Relaxed structures from a DFT study of O2 adsorbed on Si-terminated HfSi(210) (axes b < c < a)

They can include metastable forms and reference structures, such as a clean host or a free molecule. Learned potentials proposed many of the starting structures, and made any amorphous part.

A slab (Hf24O2Si24), relaxed in rev-vdW-DF2 with the first 20 atoms held:
50
Lattice="11.48 0 0 -4.7718 9.3161 0 0 0 20" pbc="T T F"
Si 0.788 1.233 6
Si 4.815 4.577 6
Si -1.598 5.891 6
Si 2.429 9.235 6
Hf 9.566 1.217 6.156
Hf 3.223 2.393 6.156
Hf 7.18 5.875 6.156
Hf 0.837 7.051 6.156
Hf 6.514 2.595 6.669
Hf 0.172 3.771 6.669
Hf 4.129 7.253 6.669
Hf -2.214 8.428 6.669
Si 4.923 0.411 6.825
Si 8.95 3.754 6.825
Si 2.537 5.069 6.825
Si 6.564 8.412 6.825
Si 2.329 3.303 8.543
Si 7.395 4.618 8.543
Si -0.057 7.961 8.543
Si 5.009 9.276 8.543
Hf 0.754 1.106 8.743
Hf 2.302 9.262 8.749
Hf 4.683 4.611 8.759
Hf -1.655 5.778 8.763
Hf 4.027 1.335 9.246
Hf 9.18 2.494 9.223
Hf 1.647 6.011 9.236
Hf 6.788 7.141 9.239
Si 6.455 2.522 9.341
Si 0.073 3.776 9.336
Si 4.062 7.177 9.35
Si -2.308 8.432 9.406
Si -0.238 2.082 11.169
Hf 7.389 4.534 11.178
Hf -0.13 7.961 11.18
Hf 4.97 9.167 11.17
Si 4.985 3.318 11.332
Hf 2.22 3.316 11.421
Si -2.527 6.739 11.37
Si 2.576 7.978 11.363
Hf 6.78 1.24 11.611
Hf -0.79 4.744 11.623
Hf 4.367 5.902 11.62
Hf 1.552 0.139 11.841
Si 4.149 1.135 11.959
Si 9.052 2.556 12.052
Si 1.612 5.887 12.058
Si 6.66 7.187 12.061
O 1.94 2.65 13.323
O 1.526 1.272 13.49

A slab (Hf24O2Si24), relaxed in rev-vdW-DF2 with the first 20 atoms held:
50
Lattice="11.48 0 0 -4.7718 9.3161 0 0 0 20" pbc="T T F"
Si 0.788 1.233 6
Si 4.815 4.577 6
Si -1.598 5.891 6
Si 2.429 9.235 6
Hf 9.566 1.217 6.156
Hf 3.223 2.393 6.156
Hf 7.18 5.875 6.156
Hf 0.837 7.051 6.156
Hf 6.514 2.595 6.669
Hf 0.172 3.771 6.669
Hf 4.129 7.253 6.669
Hf -2.214 8.428 6.669
Si 4.923 0.411 6.825
Si 8.95 3.754 6.825
Si 2.537 5.069 6.825
Si 6.564 8.412 6.825
Si 2.329 3.303 8.543
Si 7.395 4.618 8.543
Si -0.057 7.961 8.543
Si 5.009 9.276 8.543
Hf 0.759 1.101 8.741
Hf 2.302 9.263 8.749
Hf 4.679 4.606 8.768
Hf -1.653 5.776 8.764
Hf 4.029 1.331 9.247
Hf 9.172 2.495 9.213
Hf 1.645 5.998 9.243
Hf 6.789 7.142 9.243
Si 6.452 2.525 9.341
Si 0.067 3.776 9.329
Si 4.062 7.173 9.348
Si -2.306 8.424 9.401
Si -0.271 2.09 11.124
Hf 7.387 4.537 11.181
Hf -0.127 7.964 11.178
Hf 4.973 9.165 11.17
Si 4.977 3.312 11.345
Si -2.522 6.737 11.379
Si 2.58 7.977 11.356
Hf 2.201 3.272 11.507
Hf 6.8 1.239 11.604
Hf -0.78 4.739 11.627
Hf 4.379 5.908 11.621
Hf 1.578 0.172 11.773
Si 4.176 1.137 11.967
Si 9.054 2.563 12.061
Si 1.622 5.893 12.053
Si 6.669 7.203 12.068
O 1.564 1.561 13.211
O 1.723 2.974 13.469

A slab (Hf24O2Si24), relaxed in rev-vdW-DF2 with the first 20 atoms held:
50
Lattice="11.48 0 0 -4.7718 9.3161 0 0 0 20" pbc="T T F"
Si 0.788 1.233 6
Si 4.815 4.577 6
Si -1.598 5.891 6
Si 2.429 9.235 6
Hf 9.566 1.217 6.156
Hf 3.223 2.393 6.156
Hf 7.18 5.875 6.156
Hf 0.837 7.051 6.156
Hf 6.514 2.595 6.669
Hf 0.172 3.771 6.669
Hf 4.129 7.253 6.669
Hf -2.214 8.428 6.669
Si 4.923 0.411 6.825
Si 8.95 3.754 6.825
Si 2.537 5.069 6.825
Si 6.564 8.412 6.825
Si 2.329 3.303 8.543
Si 7.395 4.618 8.543
Si -0.057 7.961 8.543
Si 5.009 9.276 8.543
Hf 0.753 1.092 8.736
Hf 4.692 4.654 8.737
Hf 2.29 9.274 8.739
Hf -1.651 5.752 8.751
Hf 4.018 1.325 9.216
Hf 1.629 5.987 9.248
Hf 6.77 7.16 9.243
Hf 9.181 2.481 9.296
Si 0.074 3.744 9.338
Si -2.317 8.402 9.347
Si 6.445 2.534 9.362
Si 4.033 7.205 9.365
Si 4.824 3.27 11.134
Hf 2.203 3.345 11.172
Hf -0.158 7.971 11.184
Hf 4.922 9.24 11.191
Si -0.098 2.056 11.259
Si -2.542 6.715 11.288
Hf 7.309 4.468 11.392
Si 2.537 7.972 11.376
Hf 1.624 0.089 11.635
Hf 6.737 1.286 11.646
Hf -0.81 4.699 11.633
Hf 4.372 5.893 11.658
Si 3.993 1.176 12.047
Si 1.591 5.838 12.075
Si 6.638 7.407 12.065
Si 9.159 2.519 12.199
O 6.23 5.827 12.701
O 7.443 2.871 12.766

A slab (Hf24O2Si24), relaxed in rev-vdW-DF2 with the first 20 atoms held:
50
Lattice="11.48 0 0 -4.7718 9.3161 0 0 0 20" pbc="T T F"
Si 0.788 1.233 6
Si 4.815 4.577 6
Si -1.598 5.891 6
Si 2.429 9.235 6
Hf 9.566 1.217 6.156
Hf 3.223 2.393 6.156
Hf 7.18 5.875 6.156
Hf 0.837 7.051 6.156
Hf 6.514 2.595 6.669
Hf 0.172 3.771 6.669
Hf 4.129 7.253 6.669
Hf -2.214 8.428 6.669
Si 4.923 0.411 6.825
Si 8.95 3.754 6.825
Si 2.537 5.069 6.825
Si 6.564 8.412 6.825
Si 2.329 3.303 8.543
Si 7.395 4.618 8.543
Si -0.057 7.961 8.543
Si 5.009 9.276 8.543
Hf 4.689 4.608 8.73
Hf 2.304 9.271 8.746
Hf 0.738 1.109 8.759
Hf -1.638 5.765 8.76
Hf 4.026 1.341 9.224
Hf 6.804 7.14 9.241
Hf 9.181 2.482 9.256
Hf 1.664 5.992 9.277
Si -2.307 8.417 9.344
Si 6.459 2.522 9.355
Si 0.087 3.756 9.362
Si 4.082 7.175 9.389
Hf 2.239 3.314 11.174
Hf 7.383 4.523 11.192
Hf -0.163 7.991 11.175
Hf 4.987 9.188 11.185
Si 4.951 3.311 11.305
Si 2.541 7.993 11.257
Si -0.153 2.065 11.369
Si -2.536 6.733 11.353
Hf 1.593 0.081 11.624
Hf 6.734 1.227 11.627
Hf -0.845 4.713 11.631
Hf 4.338 5.886 11.807
Si 3.987 1.196 12.043
Si 6.678 7.195 12.047
Si 9.024 2.517 12.069
Si 1.481 5.846 12.184
O 3.615 5.963 13.662
O 2.152 6.149 13.756

A slab (Hf24O2Si24), relaxed in rev-vdW-DF2 with the first 20 atoms held:
50
Lattice="11.48 0 0 -4.7718 9.3161 0 0 0 20" pbc="T T F"
Si 0.788 1.233 6
Si 4.815 4.577 6
Si -1.598 5.891 6
Si 2.429 9.235 6
Hf 9.566 1.217 6.156
Hf 3.223 2.393 6.156
Hf 7.18 5.875 6.156
Hf 0.837 7.051 6.156
Hf 6.514 2.595 6.669
Hf 0.172 3.771 6.669
Hf 4.129 7.253 6.669
Hf -2.214 8.428 6.669
Si 4.923 0.411 6.825
Si 8.95 3.754 6.825
Si 2.537 5.069 6.825
Si 6.564 8.412 6.825
Si 2.329 3.303 8.543
Si 7.395 4.618 8.543
Si -0.057 7.961 8.543
Si 5.009 9.276 8.543
Hf 0.754 1.097 8.723
Hf 4.689 4.613 8.711
Hf -1.652 5.76 8.766
Hf 2.296 9.252 8.781
Hf 4.021 1.324 9.23
Hf 6.803 7.149 9.247
Hf 9.178 2.488 9.295
Si 0.075 3.755 9.333
Hf 1.646 6.01 9.28
Si 4.075 7.17 9.329
Si -2.305 8.413 9.342
Si 6.457 2.52 9.39
Hf 2.219 3.319 11.136
Si -0.095 2.05 11.236
Si 4.857 3.346 11.204
Hf 4.986 9.202 11.184
Hf 7.361 4.461 11.317
Hf -0.151 8.027 11.264
Si -2.532 6.698 11.386
Si 2.636 7.922 11.378
Hf 1.596 0.062 11.609
Hf -0.779 4.693 11.636
Hf 4.358 5.898 11.6
Hf 6.691 1.255 11.751
Si 3.888 1.321 12.036
Si 1.645 5.727 12.058
Si 6.659 7.191 12.059
Si 9.157 2.5 12.193
O 1.454 8.673 12.485
O 7.456 2.907 12.747
